Relaxed structures from a DFT study of these cases:
- the reaction Zr(OCH3)* + F* + CH3OH(g) → Zr(OCH3)2* + HF(g) at a top Zr atom (originally bonded to already come out onto the surface, 6.4 Å from its site, and has 6 F) on fluorinated monoclinic ZrO2(-111), with 18.0 F per nm²
- the reaction Zr(OCH3)2* + 2 F* → Zr vacancy + ZrF2(OCH3)2(g) at a top Zr atom (originally bonded to already come out onto the surface, 6.4 Å from its site, and has 6 F) on fluorinated monoclinic ZrO2(-111), with 18.0 F per nm²
- the reaction Zr* + 4 F* → Zr vacancy + ZrF4(g) at a top Zr atom (originally bonded to already come out onto the surface, 6.4 Å from its site, and has 6 F) on fluorinated monoclinic ZrO2(-111), with 18.0 F per nm²
- the reaction Zr* + 4 F* + 2 CH3OH(g) → Zr vacancy + ZrF2(OCH3)2(g) + 2 HF(g) at a top Zr atom (originally bonded to already come out onto the surface, 6.4 Å from its site, and has 6 F) on fluorinated monoclinic ZrO2(-111), with 18.0 F per nm²
- the reaction Zr(OCH3)* + F* + Si(CH3)3(OCH3)(g) → Zr(OCH3)2* + SiF(CH3)3(g) at a top Zr atom (originally bonded to already come out onto the surface, 6.4 Å from its site, and has 6 F) on fluorinated monoclinic ZrO2(-111), with 18.0 F per nm²
- the reaction Zr* + 4 F* + 2 Si(CH3)3(OCH3)(g) → Zr vacancy + ZrF2(OCH3)2(g) + 2 SiF(CH3)3(g) at a top Zr atom (originally bonded to already come out onto the surface, 6.4 Å from its site, and has 6 F) on fluorinated monoclinic ZrO2(-111), with 18.0 F per nm²
- a top Zr atom (originally bonded to already come out onto the surface, 6.4 Å from its site, and has 6 F) carrying 1 OCH3 (the surface has 1 F fewer) on fluorinated monoclinic ZrO2(-111), with 18.0 F per nm²
- a top Zr atom (originally bonded to already come out onto the surface, 6.4 Å from its site, and has 6 F) carrying 2 OCH3 (the surface has 2 F fewer) on fluorinated monoclinic ZrO2(-111), with 18.0 F per nm²

They can include metastable forms and reference structures, such as a clean host or a free molecule. Learned potentials proposed many of the starting structures, and made any amorphous part.

A slab (C2F46H6O50Zr36), relaxed in r2SCAN+rVV10 with the first 48 atoms held:
140
Lattice="11.9703 0 0 -4.9808 11.1149 0 0 0 30" pbc="T T F"
F 9.416 1.998 6.005
F 3.769 5.708 6.004
F -1.879 9.416 6
F 6.556 1.361 6.582
F 0.907 5.067 6.582
F 7.224 8.771 6.582
F 2.499 2.951 6.812
F 8.819 6.657 6.812
F 3.168 10.36 6.813
F -0.054 2.424 6.918
F 6.268 6.127 6.92
F 0.618 9.832 6.919
F 1.662 0.015 7.116
F 7.983 3.722 7.116
F 2.332 7.427 7.116
F 10.669 0.321 7.457
F 5.018 4.027 7.457
F -0.633 7.733 7.457
Zr 9.733 2.516 7.792
Zr 4.082 6.221 7.793
Zr -1.568 9.925 7.79
O 4.276 0.652 7.855
O -1.375 4.358 7.854
O 4.945 8.062 7.856
Zr 6.382 0.217 8.083
Zr 0.73 3.923 8.081
Zr 7.05 7.628 8.082
Zr 3.832 2.529 8.253
Zr -1.818 6.235 8.253
Zr 4.502 9.94 8.254
F 8.421 0.907 8.529
F 2.77 4.612 8.528
F -2.88 8.319 8.529
Zr 0.496 0.382 8.725
Zr 6.815 4.087 8.724
Zr 1.165 7.793 8.724
F 1.828 2.098 8.913
F 8.149 5.802 8.914
F 2.499 9.507 8.915
O 5.924 2.207 8.965
O 0.273 5.912 8.964
O 6.593 9.617 8.966
O -0.662 2.122 9.224
O 5.658 5.827 9.225
O 0.008 9.533 9.225
O 8.57 3.279 9.473
O 2.92 6.984 9.473
O -2.73 10.69 9.473
O 3.837 2.951 10.198
O -1.814 6.648 10.205
O 4.53 10.415 10.19
O 6.661 0.233 10.532
O 1.007 3.934 10.518
O 7.328 7.632 10.551
O 0.229 0.308 10.82
O 6.547 4.008 10.815
O 0.899 7.703 10.841
Zr 5.571 2.016 11.122
Zr -0.104 5.744 11.147
Zr 6.201 9.44 11.151
O 4.253 0.459 11.298
Zr -0.276 2.354 11.28
O -1.386 4.153 11.328
O 4.908 7.861 11.262
Zr 0.386 9.772 11.346
Zr 6.037 6.07 11.366
Zr 8.599 3.554 11.49
Zr 2.963 7.249 11.536
Zr -2.693 10.969 11.537
O 9.779 1.765 11.641
O 4.072 5.431 11.612
O -1.591 9.15 11.559
Zr 8.447 0.177 11.782
Zr 2.767 3.852 11.78
Zr -2.872 7.575 11.781
O 2.469 9.322 12.039
O 1.696 1.917 12.141
O 8.096 5.577 12.096
O 7.385 2.003 12.301
O -3.982 9.398 12.346
O 1.654 5.661 12.38
O 4.481 2.898 12.644
O -1.14 6.65 12.691
O 5.125 10.299 12.672
O 6.074 6.468 13.434
O 0.429 9.98 13.406
F -0.231 2.784 13.491
O 2.739 0.044 13.627
F 9.216 3.935 13.648
O 3.316 7.46 13.64
O 8.062 0.042 13.931
O 2.457 3.722 13.929
O -3.238 7.463 13.917
O 6.604 3.826 14.037
O 0.169 0.184 14.129
Zr 2.213 9.241 14.144
Zr 7.702 5.519 14.221
F 0.852 7.485 14.169
F 5.633 1.25 14.313
Zr 1.538 1.683 14.301
F 6.241 8.842 14.54
Zr 4.641 3.456 14.561
F -0.106 5.062 14.55
Zr -3.643 9.523 14.614
Zr 2.079 5.689 14.672
Zr -1.204 7.158 14.687
Zr 5.216 10.946 14.679
O 9.701 1.775 14.896
Zr 7.571 2.029 14.882
O 4.141 5.323 15.042
O -1.592 9.063 15.05
Zr -0.675 10.844 15.121
Zr 4.893 7.235 15.186
F 3.437 1.886 15.338
Zr -1.377 3.528 15.439
F -2.389 5.633 15.438
F 3.99 9.299 15.361
F 6.707 6.167 15.849
F 1.105 9.758 15.77
F 2.013 0.017 15.879
O 0.401 2.444 15.908
F 2.72 7.248 15.93
O 8.408 3.632 16.017
F 5.763 2.826 16.133
F 1.749 4.813 16.333
F 8.032 8.666 16.294
F 7.525 0.928 16.431
F -0.279 6.895 16.361
F 5.887 10.759 16.473
F 4.464 0.15 16.96
F 5.072 7.596 17.027
H 1.889 1.91 17.274
C 0.838 2.192 17.281
F -1.24 3.944 17.273
C 8.047 3.946 17.39
H 6.975 4.101 17.445
H 0.247 1.37 17.681
H 8.574 4.85 17.687
H 0.706 3.102 17.853
H 8.34 3.117 18.032

A slab (C2F46H6O50Zr36), relaxed in r2SCAN+rVV10 with the first 48 atoms held:
140
Lattice="11.9703 0 0 -4.9808 11.1149 0 0 0 30" pbc="T T F"
F 9.416 1.998 6.005
F 3.769 5.708 6.004
F -1.879 9.416 6
F 6.556 1.361 6.582
F 0.907 5.067 6.582
F 7.224 8.771 6.582
F 2.499 2.951 6.812
F 8.819 6.657 6.812
F 3.168 10.36 6.813
F -0.054 2.424 6.918
F 6.268 6.127 6.92
F 0.618 9.832 6.919
F 1.662 0.015 7.116
F 7.983 3.722 7.116
F 2.332 7.427 7.116
F 10.669 0.321 7.457
F 5.018 4.027 7.457
F -0.633 7.733 7.457
Zr 9.733 2.516 7.792
Zr 4.082 6.221 7.793
Zr -1.568 9.925 7.79
O 4.276 0.652 7.855
O -1.375 4.358 7.854
O 4.945 8.062 7.856
Zr 6.382 0.217 8.083
Zr 0.73 3.923 8.081
Zr 7.05 7.628 8.082
Zr 3.832 2.529 8.253
Zr -1.818 6.235 8.253
Zr 4.502 9.94 8.254
F 8.421 0.907 8.529
F 2.77 4.612 8.528
F -2.88 8.319 8.529
Zr 0.496 0.382 8.725
Zr 6.815 4.087 8.724
Zr 1.165 7.793 8.724
F 1.828 2.098 8.913
F 8.149 5.802 8.914
F 2.499 9.507 8.915
O 5.924 2.207 8.965
O 0.273 5.912 8.964
O 6.593 9.617 8.966
O -0.662 2.122 9.224
O 5.658 5.827 9.225
O 0.008 9.533 9.225
O 8.57 3.279 9.473
O 2.92 6.984 9.473
O -2.73 10.69 9.473
O 3.838 2.946 10.202
O -1.811 6.654 10.203
O 4.529 10.415 10.188
O 6.663 0.237 10.539
O 1.009 3.931 10.519
O 7.328 7.636 10.544
O 0.231 0.311 10.82
O 6.549 4.005 10.815
O 0.894 7.7 10.841
Zr 5.57 2.02 11.127
Zr -0.102 5.741 11.145
Zr 6.199 9.44 11.148
O 4.256 0.461 11.306
Zr -0.275 2.354 11.28
O -1.387 4.152 11.302
O 4.907 7.863 11.258
Zr 6.036 6.072 11.365
Zr 0.387 9.77 11.352
Zr 8.602 3.56 11.491
Zr 2.96 7.247 11.532
Zr -2.69 10.97 11.534
O 9.776 1.771 11.637
O 4.072 5.432 11.607
O -1.59 9.147 11.56
Zr 8.447 0.174 11.78
Zr 2.77 3.855 11.787
Zr -2.874 7.574 11.773
O 2.466 9.315 12.04
O 1.707 1.913 12.145
O 8.089 5.586 12.081
O 7.391 2.005 12.321
O -3.982 9.4 12.342
O 1.653 5.654 12.374
O 4.495 2.917 12.653
O -1.164 6.624 12.696
O 5.13 10.309 12.666
O 6.077 6.477 13.429
O 0.421 9.969 13.41
F -0.223 2.786 13.479
O 2.735 0.024 13.628
F 9.297 4.061 13.644
O 3.323 7.45 13.629
O 8.047 0.023 13.915
O 2.458 3.73 13.932
O -3.249 7.464 13.919
O 6.637 3.83 14.04
O 0.173 0.194 14.145
F 0.845 7.472 14.09
Zr 7.726 5.542 14.217
Zr 2.202 9.211 14.152
F 5.609 1.232 14.292
Zr 1.551 1.696 14.3
F 6.241 8.855 14.522
Zr 4.666 3.474 14.574
F -0.11 5.046 14.556
Zr -3.637 9.539 14.591
Zr 2.067 5.698 14.679
Zr -1.217 7.107 14.693
Zr 5.212 10.956 14.674
O 9.678 1.795 14.815
Zr 7.54 1.97 14.839
O 4.132 5.332 15.051
O -1.604 9.029 15.08
Zr -0.685 10.815 15.128
Zr 4.898 7.241 15.165
F 3.453 1.896 15.325
F 3.995 9.303 15.341
Zr -1.402 3.523 15.438
O -2.412 5.633 15.659
F 6.688 6.155 15.84
F 1.09 9.726 15.773
F 2.04 0.029 15.877
O 0.412 2.483 15.89
F 8.376 3.538 15.92
F 2.693 7.292 15.901
F 5.809 2.816 16.121
F 1.761 4.824 16.347
F -0.117 6.927 16.295
F 7.958 8.776 16.309
F 7.548 0.862 16.382
F 5.836 10.82 16.484
F 4.488 0.164 16.954
H 8.815 7.033 17.04
F 5.066 7.607 17.008
C 9.249 6.035 17.057
H 1.897 1.937 17.255
C 0.849 2.227 17.264
F -1.431 3.633 17.32
H 8.531 5.323 17.452
H -1.797 6.012 17.622
H 0.246 1.416 17.668
H 0.729 3.138 17.838

A slab (C2F46H6O50Zr36), relaxed in r2SCAN+rVV10 with the first 48 atoms held:
140
Lattice="11.9703 0 0 -4.9808 11.1149 0 0 0 30" pbc="T T F"
F 9.416 1.998 6.005
F 3.769 5.708 6.004
F -1.879 9.416 6
F 6.556 1.361 6.582
F 0.907 5.067 6.582
F 7.224 8.771 6.582
F 2.499 2.951 6.812
F 8.819 6.657 6.812
F 3.168 10.36 6.813
F -0.054 2.424 6.918
F 6.268 6.127 6.92
F 0.618 9.832 6.919
F 1.662 0.015 7.116
F 7.983 3.722 7.116
F 2.332 7.427 7.116
F 10.669 0.321 7.457
F 5.018 4.027 7.457
F -0.633 7.733 7.457
Zr 9.733 2.516 7.792
Zr 4.082 6.221 7.793
Zr -1.568 9.925 7.79
O 4.276 0.652 7.855
O -1.375 4.358 7.854
O 4.945 8.062 7.856
Zr 6.382 0.217 8.083
Zr 0.73 3.923 8.081
Zr 7.05 7.628 8.082
Zr 3.832 2.529 8.253
Zr -1.818 6.235 8.253
Zr 4.502 9.94 8.254
F 8.421 0.907 8.529
F 2.77 4.612 8.528
F -2.88 8.319 8.529
Zr 0.496 0.382 8.725
Zr 6.815 4.087 8.724
Zr 1.165 7.793 8.724
F 1.828 2.098 8.913
F 8.149 5.802 8.914
F 2.499 9.507 8.915
O 5.924 2.207 8.965
O 0.273 5.912 8.964
O 6.593 9.617 8.966
O -0.662 2.122 9.224
O 5.658 5.827 9.225
O 0.008 9.533 9.225
O 8.57 3.279 9.473
O 2.92 6.984 9.473
O -2.73 10.69 9.473
O 3.838 2.946 10.202
O -1.811 6.655 10.203
O 4.529 10.415 10.188
O 6.662 0.236 10.538
O 1.009 3.931 10.519
O 7.327 7.636 10.544
O 0.231 0.311 10.82
O 6.549 4.005 10.815
O 0.894 7.7 10.841
Zr 5.57 2.02 11.127
Zr -0.103 5.741 11.145
Zr 6.199 9.44 11.147
O 4.256 0.461 11.306
Zr -0.275 2.354 11.28
O -1.387 4.152 11.302
O 4.907 7.863 11.258
Zr 6.037 6.072 11.365
Zr 0.388 9.77 11.351
Zr 8.603 3.559 11.491
Zr 2.96 7.247 11.533
Zr -2.69 10.969 11.534
O 9.776 1.771 11.637
O 4.072 5.432 11.607
O -1.59 9.147 11.559
Zr 8.447 0.173 11.78
Zr 2.771 3.854 11.787
Zr -2.874 7.575 11.773
O 2.466 9.316 12.04
O 1.708 1.913 12.144
O 8.089 5.587 12.081
O 7.39 2.004 12.32
O -3.982 9.4 12.341
O 1.653 5.654 12.374
O 4.495 2.917 12.653
O -1.165 6.625 12.696
O 5.13 10.31 12.665
O 6.077 6.477 13.429
O 0.422 9.969 13.411
F -0.222 2.786 13.479
O 2.735 0.023 13.628
F 9.297 4.062 13.644
O 3.323 7.449 13.629
O 8.047 0.023 13.916
O 2.459 3.731 13.932
O -3.249 7.465 13.92
O 6.637 3.83 14.039
O 0.173 0.195 14.143
F 0.845 7.472 14.091
Zr 7.726 5.542 14.217
Zr 2.202 9.211 14.152
F 5.61 1.232 14.292
Zr 1.55 1.696 14.3
F 6.241 8.855 14.522
Zr 4.666 3.474 14.573
F -0.111 5.046 14.555
Zr -3.637 9.539 14.592
Zr 2.067 5.697 14.678
Zr -1.217 7.108 14.694
Zr 5.212 10.957 14.673
O 9.678 1.796 14.815
Zr 7.54 1.971 14.839
O 4.132 5.333 15.05
O -1.605 9.029 15.081
Zr -0.685 10.816 15.128
Zr 4.898 7.242 15.165
F 3.454 1.895 15.323
F 3.996 9.303 15.34
Zr -1.402 3.523 15.438
O -2.412 5.634 15.659
F 6.689 6.155 15.84
F 1.09 9.727 15.774
F 2.038 0.032 15.876
O 0.412 2.483 15.89
F 8.375 3.54 15.919
F 2.695 7.292 15.901
F 5.809 2.817 16.12
F 1.76 4.824 16.346
F -0.115 6.926 16.295
F 7.956 8.777 16.31
F 7.547 0.864 16.382
F 5.837 10.821 16.483
F 4.486 0.165 16.954
H -3.153 7.035 17.04
F 5.068 7.608 17.008
C 9.25 6.036 17.057
H 1.913 1.967 17.249
C 0.857 2.226 17.26
F -1.43 3.633 17.319
H 8.532 5.324 17.452
H -1.796 6.013 17.622
H 0.278 1.395 17.656
H 0.712 3.127 17.844
